Relaxed structures: Pm-3m BaSnO3(110) on P-4m2 InGaAs2(100) [zincblende (110)]

1 cell of BaSnO3(110) on 1 of InGaAs2(100), with [001] along [010]; the film is strained by +1.7% and +0.1% in the plane and −0.4% along its normal. The learned potential PET-MAD placed the film on the substrate, for up to three pairs of terminations. DFT then relaxed up to 6 Å on each side of the interface, with the rest of the substrate held and the rest of the film rigid, and the same atoms of each slab alone.

The interface (12 As, 7 Ba, 6 Ga, 6 In, 21 O and 7 Sn atoms), relaxed in r2SCAN+rVV10:
59
Lattice="4.1287 0 0 0 5.929 0 0 0 57.6" pbc="T T F"
As 2.058 4.101 6.622
In 4.123 5.509 7.26
Ga 2.066 2.978 8.822
As 0 1.605 8.868
As 2.065 4.307 10.937
In 0.001 5.923 10.96
As 0 1.602 13.009
Ga 2.064 2.965 13.009
In 0 0 15.074
As 2.064 4.327 15.074
As 0 1.602 17.138
Ga 2.064 2.965 17.138
In 0 0 19.203
As 2.064 4.327 19.203
As 0 1.602 21.267
Ga 2.064 2.965 21.267
In 0 0 23.331
As 2.064 4.327 23.331
As 4.127 1.594 25.41
Ga 2.063 2.957 25.385
As 2.063 4.365 27.406
In 4.127 0.034 27.529
Ga 2.061 2.919 29.372
As 4.127 1.531 29.657
O 2.056 3.925 31.017
Ba 4.118 5.35 32.282
Sn 2.053 2.556 32.487
O 4.118 2.52 32.651
O 2.054 0.878 33.64
O 2.053 3.98 33.926
Ba 4.118 2.549 35.34
Sn 2.054 5.509 35.282
O 4.118 5.539 35.293
O 2.054 1.068 36.738
O 2.054 4.033 36.738
Sn 2.054 2.55 38.19
O 4.118 2.55 38.19
Ba 4.118 5.515 38.19
O 2.054 1.068 39.642
O 2.054 4.033 39.642
Ba 4.118 2.55 41.094
Sn 2.054 5.515 41.094
O 4.118 5.515 41.094
O 2.054 1.068 42.546
O 2.054 4.033 42.546
Sn 2.054 2.55 43.998
O 4.118 2.55 43.998
Ba 4.118 5.515 43.998
O 2.054 1.068 45.45
O 2.054 4.033 45.45
Ba 4.117 2.518 46.865
Sn 2.053 5.508 46.91
O 4.118 5.536 46.917
O 2.055 3.898 48.168
O 2.053 0.923 48.537
Sn 2.054 2.616 49.728
O 4.118 2.256 49.818
Ba 4.116 5.365 49.962
O 2.052 4.127 50.964

The strained slab of Pm-3m BaSnO3(110) alone (7 Ba, 21 O and 7 Sn atoms), relaxed in r2SCAN+rVV10:
35
Lattice="4.1287 0 0 0 5.929 0 0 0 33.6" pbc="T T F"
O 2.055 4.142 6.93
Ba 4.119 5.403 7.92
O 4.119 2.305 8.097
Sn 2.055 2.649 8.171
O 2.055 0.965 9.369
O 2.055 3.936 9.728
Ba 4.119 2.55 11.023
Sn 2.055 5.543 10.98
O 4.119 5.564 10.986
O 2.055 1.099 12.444
O 2.055 4.063 12.444
Sn 2.055 2.581 13.896
O 4.119 2.581 13.896
Ba 4.119 5.545 13.896
O 2.055 1.099 15.348
O 2.055 4.063 15.348
Ba 4.119 2.581 16.8
Sn 2.055 5.545 16.8
O 4.119 5.545 16.8
O 2.055 1.099 18.252
O 2.055 4.063 18.252
Sn 2.055 2.581 19.704
O 4.119 2.581 19.704
Ba 4.119 5.545 19.704
O 2.055 1.099 21.156
O 2.055 4.063 21.156
Ba 4.118 2.549 22.572
Sn 2.054 5.539 22.616
O 4.119 5.566 22.623
O 2.056 3.928 23.874
O 2.054 0.954 24.243
Sn 2.056 2.646 25.434
O 4.12 2.287 25.524
Ba 4.118 5.396 25.668
O 2.053 4.157 26.671

The interface (12 As, 7 Ba, 6 Ga, 6 In, 21 O and 7 Sn atoms), relaxed in r2SCAN+rVV10:
59
Lattice="4.1287 0 0 0 5.929 0 0 0 60.48" pbc="T T F"
As 4.125 1.472 7.907
Ga 2.061 2.571 8.676
In 0.001 0.029 10.142
As 2.063 4.346 10.336
As 0.002 1.565 12.312
Ga 2.066 2.944 12.378
In 0 0 14.413
As 2.064 4.327 14.413
As 0 1.602 16.478
Ga 2.064 2.965 16.478
In 0 0 18.542
As 2.064 4.327 18.542
As 0 1.602 20.607
Ga 2.064 2.965 20.607
In 0 0 22.671
As 2.064 4.327 22.671
As 0 1.602 24.735
Ga 2.064 2.965 24.735
In 4.128 0.005 26.809
As 2.064 4.331 26.795
As 4.127 1.636 28.86
Ga 2.063 3.006 28.893
In 4.127 5.803 30.758
As 2.063 4.206 31.019
O 0.001 0.868 32.686
Ba 2.066 2.274 33.832
Sn 0.002 5.395 34.091
O 2.066 5.267 34.176
O 0.002 3.707 35.233
O 0.002 0.853 35.552
Sn 0.002 2.407 36.876
O 2.066 2.438 36.885
Ba 2.066 5.37 36.931
O 0.002 0.93 38.332
O 0.002 3.895 38.332
Ba 2.066 2.413 39.784
Sn 0.002 5.377 39.784
O 2.066 5.377 39.784
O 0.002 0.93 41.236
O 0.002 3.895 41.236
Sn 0.002 2.413 42.688
O 2.066 2.413 42.688
Ba 2.066 5.377 42.688
O 0.002 0.93 44.14
O 0.002 3.895 44.14
Ba 2.066 2.413 45.592
Sn 0.002 5.377 45.592
O 2.066 5.377 45.592
O 0.002 0.93 47.044
O 0.002 3.895 47.044
Sn 0.002 2.406 48.504
O 2.066 2.434 48.511
Ba 2.065 5.345 48.46
O 0.003 0.795 49.762
O 0.001 3.75 50.131
Sn 0.003 5.442 51.323
O 2.067 5.083 51.412
Ba 2.065 2.263 51.556
O 0 1.024 52.559
